Relaxed structures: CoAl(110) on N-ended TaN(11−21) (ε-TaN structure)

The metal film is strained to fit the substrate, and the learned potential PET-MAD placed it. DFT then relaxed the substrate's upper half and the film's two nearest planes, with the rest of the film rigid.

The substrate's slab alone (30 N and 30 Ta atoms), relaxed in r2SCAN+rVV10:
60
Lattice="-5.1009 5.886 0 -6.792 -5.886 0 0 0 27.0133" pbc="T T F"
Ta -5.856 -4.749 5.503
N -6.962 -2.939 5.5
Ta -7.205 -0.765 5.502
Ta -1.259 -0.765 5.502
N -8.841 0.586 5.503
N -2.894 0.586 5.503
Ta -5.01 1.137 5.503
N -6.117 2.947 5.5
N -5.188 -0.877 5.946
N -4.342 5.009 5.946
Ta -7.876 2.227 6.273
Ta -1.929 2.227 6.273
Ta -5.8 -2.434 7.27
Ta -9.503 -0.493 7.268
Ta -3.557 -0.493 7.268
Ta -4.955 3.452 7.27
N -5.583 -4.575 7.514
N -7.414 -1.012 7.514
N -1.468 -1.012 7.514
N -4.737 1.311 7.514
N -9.646 -2.589 7.776
N -3.699 -2.589 7.776
Ta -6.525 0.669 8.24
Ta -0.578 0.669 8.24
Ta -8.074 -2.119 9.216
Ta -9.493 1.805 9.216
Ta -3.546 1.805 9.216
Ta -7.229 3.767 9.216
N -5.99 -2.645 9.424
N -9.269 -0.333 9.424
N -3.323 -0.333 9.424
N -5.144 3.241 9.424
N -7.408 1.687 9.768
N -1.462 1.687 9.768
Ta -5.102 -0.985 10.216
Ta -4.259 4.904 10.211
Ta -6.624 -3.78 11.138
Ta -8.046 0.137 11.137
Ta -2.105 0.143 11.138
Ta -5.781 2.102 11.132
N -7.884 -1.974 11.34
N -7.037 3.915 11.334
N -9.659 1.568 11.392
N -3.72 1.571 11.382
N -6.844 -5.809 11.772
N -5.996 0.075 11.772
Ta -2.874 3.243 12.149
Ta -3.69 -2.664 12.193
Ta -10.253 0.186 13.048
Ta -6.673 -1.662 13.148
Ta -4.308 0.196 13.055
Ta -5.857 4.238 13.117
N -8.223 -0.075 13.297
N -2.285 -0.029 13.294
Ta -7.701 -4.464 13.62
N -4.69 -1.656 13.578
Ta -6.893 1.408 13.607
N -3.859 4.205 13.553
N -7.017 3.186 14.236
N -7.668 -2.735 14.371

The substrate's slab alone (30 N and 30 Ta atoms), relaxed in r2SCAN+rVV10:
60
Lattice="-5.1009 5.886 0 -6.792 -5.886 0 0 0 27.0133" pbc="T T F"
Ta -5.856 -4.749 5.503
N -6.962 -2.939 5.5
Ta -7.205 -0.765 5.502
Ta -1.259 -0.765 5.502
N -8.841 0.586 5.503
N -2.894 0.586 5.503
Ta -5.01 1.137 5.503
N -6.117 2.947 5.5
N -5.188 -0.877 5.946
N -4.342 5.009 5.946
Ta -7.876 2.227 6.273
Ta -1.929 2.227 6.273
Ta -5.8 -2.434 7.27
Ta -9.503 -0.493 7.268
Ta -3.557 -0.493 7.268
Ta -4.955 3.452 7.27
N -5.583 -4.575 7.514
N -7.414 -1.012 7.514
N -1.468 -1.012 7.514
N -4.737 1.311 7.514
N -9.646 -2.589 7.776
N -3.699 -2.589 7.776
Ta -6.525 0.669 8.24
Ta -0.578 0.669 8.24
Ta -8.074 -2.119 9.216
Ta -9.493 1.805 9.216
Ta -3.546 1.805 9.216
Ta -7.229 3.767 9.216
N -5.99 -2.645 9.424
N -9.269 -0.333 9.424
N -3.323 -0.333 9.424
N -5.144 3.241 9.424
N -7.408 1.687 9.768
N -1.462 1.687 9.768
Ta -5.104 -0.985 10.219
Ta -4.258 4.901 10.219
Ta -6.626 -3.782 11.136
Ta -8.049 0.139 11.14
Ta -2.102 0.139 11.14
Ta -5.781 2.104 11.136
N -7.882 -1.973 11.34
N -7.036 3.914 11.34
N -9.664 1.567 11.388
N -3.718 1.567 11.388
N -6.844 -5.809 11.773
N -5.999 0.077 11.773
Ta -3.708 -2.653 12.162
Ta -2.862 3.233 12.162
Ta -6.688 -1.656 13.14
Ta -10.251 0.187 13.055
Ta -4.305 0.187 13.055
Ta -5.842 4.23 13.14
N -8.225 -0.054 13.3
N -2.279 -0.054 13.3
Ta -7.714 -4.471 13.618
N -4.691 -1.671 13.562
Ta -6.868 1.415 13.618
N -3.846 4.215 13.562
N -7.731 -2.727 14.329
N -6.886 3.159 14.329

The strained film alone (24 Al and 24 Co atoms), relaxed in r2SCAN+rVV10:
48
Lattice="-5.1009 5.886 0 -6.792 -5.886 0 0 0 27.0133" pbc="T T F"
Al -8.168 -2.132 16.542
Al -5.904 -0.17 16.542
Al -10.718 0.812 16.542
Al -3.64 1.793 16.542
Al -8.454 2.773 16.542
Al -6.19 4.736 16.542
Co -5.76 -2.625 16.675
Co -3.496 -0.663 16.675
Co -8.311 0.318 16.675
Co -1.232 1.299 16.675
Co -6.047 2.28 16.675
Co -3.783 4.242 16.675
Al -6.893 -3.605 18.553
Al -4.629 -1.643 18.553
Co -7.036 -1.153 18.594
Al -9.444 -0.662 18.553
Al -2.365 0.319 18.553
Co -4.772 0.809 18.594
Al -7.18 1.3 18.553
Co -9.586 1.79 18.594
Co -2.508 2.771 18.594
Al -4.916 3.262 18.553
Co -7.322 3.752 18.594
Co -5.058 5.714 18.594
Co -5.76 -2.625 20.518
Al -8.168 -2.135 20.518
Co -3.496 -0.663 20.518
Al -5.904 -0.173 20.518
Co -8.311 0.318 20.518
Al -10.718 0.808 20.518
Co -1.233 1.299 20.518
Al -3.64 1.789 20.518
Co -6.047 2.28 20.518
Al -8.454 2.77 20.518
Co -3.783 4.242 20.518
Al -6.19 4.732 20.518
Al -6.892 -3.606 22.511
Al -4.628 -1.644 22.511
Co -7.036 -1.154 22.511
Al -9.443 -0.663 22.511
Al -2.364 0.318 22.511
Co -4.772 0.808 22.511
Al -7.179 1.299 22.511
Co -9.586 1.789 22.511
Co -2.508 2.77 22.511
Al -4.915 3.261 22.511
Co -7.322 3.751 22.511
Co -5.058 5.713 22.511
